Relaxed structures: Fd-3m C(100) on I-4 Cu2ZnSnS4(001)

9 cells of C(100) on 2 of Cu2ZnSnS4(001), with [01-1] along [110]; the film is strained by +1.1% and +1.1% in the plane and −0.2% along its normal. The learned potential PET-MAD placed the film on the substrate, for up to three pairs of terminations. DFT then relaxed up to 6 Å on each side of the interface, with the rest of the substrate held and the rest of the film rigid, and the same atoms of each slab alone.

The interface (C144Cu20H18S40Sn10Zn10), relaxed in r2SCAN+rVV10:
242
Lattice="5.3958 5.3958 0 -5.3958 5.3958 0 0 0 56" pbc="T T F"
Cu 2.668 2.717 6.869
Zn 0.033 10.752 7.041
S -1.291 3.991 7.429
S 1.276 6.786 7.424
S 1.306 1.464 7.824
S -1.312 9.31 7.82
Cu -0.228 2.874 9.041
Sn -2.445 5.202 9.016
Sn 2.458 5.595 9.006
Cu 0.237 7.917 9.038
S -1.304 1.371 10.412
S 1.247 4.002 10.41
S -1.238 6.794 10.416
S 1.303 9.428 10.408
Zn -2.701 2.701 11.719
Zn 2.698 2.699 11.69
Cu 0.001 5.392 11.733
Cu 5.391 5.397 11.701
S -1.393 4.125 13.009
S 4.003 4.125 13.009
S -4.003 6.666 13.009
S 1.393 6.666 13.009
Sn 0 2.698 14.401
Cu -2.698 5.396 14.401
Cu 2.698 5.396 14.401
Sn 0 8.094 14.401
S -3.968 4.091 15.794
S 1.427 4.091 15.794
S -1.427 6.701 15.794
S 3.968 6.701 15.794
Zn 0 0 17.093
Cu -2.698 2.698 17.093
Cu 2.698 2.698 17.093
Zn 0 5.396 17.093
S 1.305 1.427 18.393
S -1.305 3.968 18.393
S 1.305 6.823 18.393
S -1.305 9.364 18.393
Cu 0 2.698 19.786
Sn -2.698 5.396 19.786
Sn 2.698 5.396 19.786
Cu 0 8.094 19.786
S -1.27 1.393 21.178
S 1.27 4.003 21.178
S -1.27 6.789 21.178
S 1.27 9.399 21.178
Cu 0 0 22.478
Zn -2.698 2.698 22.478
Zn 2.698 2.698 22.478
Cu 0 5.396 22.478
S -1.393 4.125 23.778
S 4.003 4.125 23.778
S -4.003 6.666 23.778
S 1.393 6.666 23.778
Sn 0 2.698 25.17
Cu -2.698 5.396 25.17
Cu 2.698 5.396 25.17
Sn 0 8.094 25.17
S -3.968 4.091 26.562
S 1.427 4.091 26.562
S -1.427 6.701 26.562
S 3.968 6.701 26.562
Cu -2.681 2.72 27.911
Zn 5.383 5.398 27.871
Zn 0.054 5.453 27.904
Cu -2.668 8.121 27.857
S 1.282 1.451 29.114
S -1.313 9.4 29.118
S -1.302 4.047 29.195
S 1.397 6.787 29.201
Cu -0.409 2.336 30.288
Cu 0.044 8.107 30.401
Sn -2.778 5.428 30.605
Sn 2.572 5.162 30.818
S -1.636 7.252 31.695
S 1.243 9.384 31.921
S -1.23 1.242 32.015
S 0.562 4.584 33.135
Zn 2.692 8.034 33.108
Cu -0.918 6.224 33.475
C 0.143 5.1 34.739
C -1.708 3.311 34.796
C 1.937 6.957 34.781
C -1.916 7.164 34.925
C 0.615 1.037 35.013
C 2.405 2.843 35
C 4.212 4.631 35.012
C -3.791 5.444 35.029
C -0.197 9.036 35.033
C -0.739 4.153 35.572
C 1.099 5.981 35.56
C 2.917 7.724 35.623
C 1.173 2.292 35.659
C 2.958 4.072 35.663
C 4.775 5.867 35.7
C -2.571 6.025 35.726
C -0.779 7.819 35.73
C 1.024 9.62 35.717
C 0.213 3.233 36.489
C 2.014 5.033 36.488
C -1.635 5.075 36.528
C 3.824 6.819 36.522
C 0.173 6.882 36.523
C 1.961 8.679 36.534
C -3.388 6.853 36.731
C -1.607 8.636 36.735
C 0.195 10.447 36.742
C -0.693 2.344 37.422
C 1.099 4.149 37.405
C -2.51 4.161 37.432
C 2.903 5.939 37.42
C -0.709 5.956 37.429
C 1.084 7.754 37.431
C -4.302 5.958 37.561
C -2.508 7.755 37.565
C -0.711 9.549 37.562
C -1.602 3.254 38.328
C 0.195 5.051 38.324
C 1.992 6.848 38.328
C 0.19 1.465 38.379
C 1.981 3.263 38.375
C -3.396 5.048 38.381
C 3.781 5.058 38.379
C -1.597 6.845 38.381
C 0.198 8.642 38.381
C 1.093 2.354 39.249
C -0.706 4.153 39.249
C 2.892 4.153 39.249
C -2.504 5.952 39.249
C 1.093 5.952 39.249
C 4.69 5.952 39.249
C -0.706 7.75 39.249
C 2.891 7.75 39.249
C 1.093 9.549 39.249
C 0.194 3.254 40.137
C -1.605 5.052 40.137
C 1.992 5.052 40.137
C -3.404 6.851 40.137
C 0.194 6.851 40.137
C 3.791 6.851 40.137
C -1.605 8.65 40.137
C 1.992 8.65 40.137
C 0.194 10.448 40.137
C -0.706 2.355 41.025
C -2.504 4.153 41.025
C 1.093 4.153 41.025
C -4.303 5.952 41.025
C -0.706 5.952 41.025
C 2.892 5.952 41.025
C -2.504 7.75 41.025
C 1.093 7.75 41.025
C -0.706 9.549 41.025
C 0.194 1.455 41.913
C -1.605 3.254 41.913
C 1.992 3.254 41.913
C -3.404 5.052 41.913
C 0.194 5.052 41.913
C 3.791 5.052 41.913
C -1.605 6.851 41.913
C 1.992 6.851 41.913
C 0.194 8.65 41.913
C 1.093 2.354 42.802
C -0.706 4.153 42.802
C 2.892 4.153 42.802
C -2.504 5.952 42.802
C 1.093 5.952 42.802
C 4.69 5.952 42.802
C -0.706 7.75 42.802
C 2.891 7.75 42.802
C 1.093 9.549 42.802
C 0.194 3.254 43.69
C -1.605 5.052 43.69
C 1.992 5.052 43.69
C -3.404 6.851 43.69
C 0.194 6.851 43.69
C 3.791 6.851 43.69
C -1.605 8.65 43.69
C 1.992 8.65 43.69
C 0.194 10.448 43.69
C -0.706 2.355 44.574
C -2.504 4.153 44.574
C 1.093 4.153 44.574
C -4.303 5.952 44.574
C -0.706 5.952 44.574
C 2.892 5.952 44.574
C -2.504 7.75 44.574
C 1.093 7.75 44.574
C -0.706 9.549 44.574
C 0.195 1.456 45.46
C -1.604 3.255 45.46
C 1.993 3.255 45.46
C -3.403 5.053 45.46
C 0.195 5.053 45.46
C 3.792 5.053 45.46
C -1.604 6.852 45.46
C 1.993 6.852 45.46
C 0.195 8.651 45.46
C 1.092 2.357 46.341
C -0.707 4.156 46.341
C 2.89 4.156 46.341
C -2.505 5.955 46.341
C 1.092 5.955 46.341
C 4.689 5.955 46.341
C -0.707 7.753 46.341
C 2.89 7.753 46.341
C 1.092 9.552 46.341
C 0.19 3.26 47.239
C -1.608 5.058 47.239
C 1.989 5.058 47.239
C -3.407 6.857 47.239
C 0.19 6.857 47.239
C 3.788 6.857 47.239
C -1.608 8.656 47.239
C 1.989 8.655 47.239
C 0.19 10.454 47.239
C -0.6 2.25 48.071
C -2.398 4.049 48.071
C 1.199 4.049 48.071
C -4.197 5.847 48.071
C -0.6 5.847 48.071
C 2.998 5.847 48.071
C -2.398 7.646 48.071
C 1.199 7.646 48.071
C -0.6 9.444 48.071
H 0.113 1.54 48.329
H -1.686 3.339 48.329
H 1.911 3.339 48.329
H -3.485 5.138 48.329
H 0.113 5.138 48.329
H 3.71 5.138 48.329
H -1.686 6.936 48.329
H 1.911 6.936 48.329
H 0.113 8.735 48.329
H -0.887 2.537 49.084
H -2.686 4.336 49.084
H 0.912 4.336 49.084
H -4.484 6.134 49.084
H -0.887 6.134 49.084
H 2.71 6.134 49.084
H -2.686 7.933 49.084
H 0.911 7.933 49.084
H -0.887 9.731 49.084
